Relaxed surfaces of NbS2Br2 (P-1)

Miller indices refer to the conventional cell with roughly a = 6.6 Å, b = 6.6 Å, c = 7.6 Å, alpha = 90.0°, beta = 67.9°, gamma = 60.5°. A slab's termination, or an adsorbate's site, needn't be the most stable one. Unless it was free, the lattice is the bulk crystal's, which may come from another functional.

A (001) slab (8 Br, 4 Nb and 8 S atoms), relaxed in r2SCAN+rVV10:
20
Lattice="6.5624 0 0 3.2375 5.7163 0 0 0 25.3689" pbc="T T F"
S 4.538 5.086 7.382
Br 3.692 1.969 7.876
Br 7.676 4.292 7.871
S 0.48 0.794 8.545
Nb 3.403 4.215 9.418
Nb 5.868 5.645 9.411
S 5.554 3.349 10.289
Br 8.157 5.582 10.949
Br 2.337 2.174 10.952
S 4.736 4.778 11.449
S 7.328 3.516 13.92
Br 6.49 0.404 14.417
Br 3.907 2.712 14.42
S 6.511 4.944 15.08
Nb 6.196 2.649 15.958
Nb 8.661 4.079 15.951
S 1.784 1.783 16.824
Br 5.135 0.608 17.493
Br 4.388 4.001 17.498
S 7.527 3.208 17.987

A (001) slab (12 Br, 6 Nb and 12 S atoms), relaxed in r2SCAN+rVV10 with the first 10 atoms held:
30
Lattice="6.5624 0 0 3.2375 5.7163 0 0 0 31.8883" pbc="T T F"
S 7.327 3.512 13.909
Br 6.492 0.404 14.41
Br 3.908 2.707 14.41
S 6.512 4.943 15.068
Nb 8.662 4.075 15.938
Nb 6.197 2.65 15.95
S 1.785 1.782 16.82
Br 5.129 0.604 17.478
Br 4.389 4.018 17.478
S 7.532 3.212 17.979
S 4.538 5.086 7.382
Br 3.692 1.969 7.876
Br 7.676 4.292 7.871
S 0.48 0.794 8.545
Nb 3.403 4.215 9.418
Nb 5.868 5.645 9.411
S 5.554 3.349 10.289
Br 8.157 5.582 10.949
Br 2.337 2.174 10.952
S 4.736 4.778 11.449
S 3.561 1.946 20.44
Br 6.702 1.142 20.939
Br 5.959 4.551 20.937
S 2.743 3.375 21.599
Nb 2.428 1.08 22.478
Nb 4.893 2.509 22.471
S 4.579 0.214 23.344
Br 7.183 2.432 24.017
Br 4.605 4.755 24.012
S 3.759 1.638 24.506
